Relaxed surfaces of CoNbTe2 (P21/c)

Miller indices refer to the conventional cell with roughly a = 7.6 Å, b = 6.3 Å, c = 7.9 Å, beta = 92.8°. A slab's termination, or an adsorbate's site, needn't be the most stable one. Unless it was free, the lattice is the bulk crystal's, which may come from another functional.

A (100) slab (8 Co, 8 Nb and 16 Te atoms), relaxed in r2SCAN:
32
Lattice="6.3384 0 0 0 7.9092 0 0 0 27.0445" pbc="T T F"
Te 1.599 2.29 7.395
Te 1.57 6.245 7.395
Te 4.724 0.141 8.046
Te 4.784 4.095 8.046
Co 2.227 0.332 8.909
Co 0.942 4.287 8.909
Nb 6.228 1.958 9.606
Nb 3.279 5.912 9.605
Nb 3.054 2.741 9.816
Nb 0.115 6.696 9.817
Co 4.117 0.414 10.521
Co 5.391 4.369 10.52
Te 1.619 0.6 11.368
Te 1.55 4.554 11.367
Te 4.768 2.411 12.029
Te 4.739 6.366 12.029
Te 1.599 2.478 15.016
Te 1.57 6.433 15.016
Te 4.719 0.335 15.677
Te 4.788 4.289 15.677
Co 2.221 0.52 16.524
Co 0.948 4.475 16.524
Nb 6.223 2.148 17.228
Nb 3.284 6.103 17.228
Nb 3.059 2.932 17.439
Nb 0.11 6.886 17.439
Co 4.111 0.602 18.136
Co 5.396 4.557 18.135
Te 1.615 0.794 18.999
Te 1.554 4.749 18.998
Te 4.769 2.599 19.649
Te 4.739 6.553 19.649
